Relaxed structures: Cu9Ga4 with Ni on 11 of 36 Cu sites

The cell and atoms relaxed within their starting symmetry. The learned potential PET-MAD chose the sites of any additives.

The crystal (Cu25Ga16Ni11), relaxed in r2SCAN:
{"group": "Cm", "cell": {"a": 12.046, "b": 12.064, "c": 8.667, "beta": 90.01}, "sites": [["Cu", "2a", 0, 0.5, 0.1467], ["Cu", "2a", 0.0003, 0.5, 0.8529], ["Cu", "2a", 0.1094, 0.5, 0.6089], ["Cu", "2a", 0.1679, 0, 0.8307], ["Cu", "2a", 0.1755, 0.5, 0.326], ["Cu", "2a", 0.3317, 0.5, 0.8292], ["Cu", "2a", 0.392, 0, 0.605], ["Cu", "4b", 0.0001, 0.3246, 0.6741], ["Cu", "4b", 0.0002, 0.1675, 0.1699], ["Cu", "4b", 0.1523, 0.1738, 0.6846], ["Cu", "4b", 0.1738, 0.1552, 0.316], ["Cu", "4b", 0.1756, 0.3244, 0.5001], ["Cu", "4b", 0.3241, 0.1761, 0.4998], ["Cu", "4b", 0.3253, 0.3469, 0.3136], ["Cu", "4b", 0.3468, 0.3254, 0.6854], ["Cu", "4b", 0.4988, 0.1068, 0.3925], ["Ga", "2a", 0.1358, 0, 0.1342], ["Ga", "2a", 0.1817, 0, 0.5208], ["Ga", "2a", 0.3221, 0.5, 0.5241], ["Ga", "2a", 0.3706, 0.5, 0.1272], ["Ga", "4b", 0.1421, 0.3312, 0.1711], ["Ga", "4b", 0.169, 0.3569, 0.8292], ["Ga", "4b", 0.3305, 0.1428, 0.827], ["Ga", "4b", 0.3574, 0.1664, 0.1751], ["Ga", "4b", 0.4993, 0.3214, 0.4759], ["Ga", "4b", 0.4998, 0.3705, 0.8723], ["Ni", "2a", 0.0021, 0, 0.6502], ["Ni", "2a", 0.1835, 0.5, 0.0271], ["Ni", "2a", 0.3186, 0, 0.0227], ["Ni", "2a", 0.321, 0, 0.3222], ["Ni", "2a", 0.4997, 0.5, 0.3487], ["Ni", "4b", 0.1745, 0.1743, 0], ["Ni", "4b", 0.3256, 0.3242, 0.0016], ["Ni", "4b", 0.4989, 0.1837, 0.9735]]}
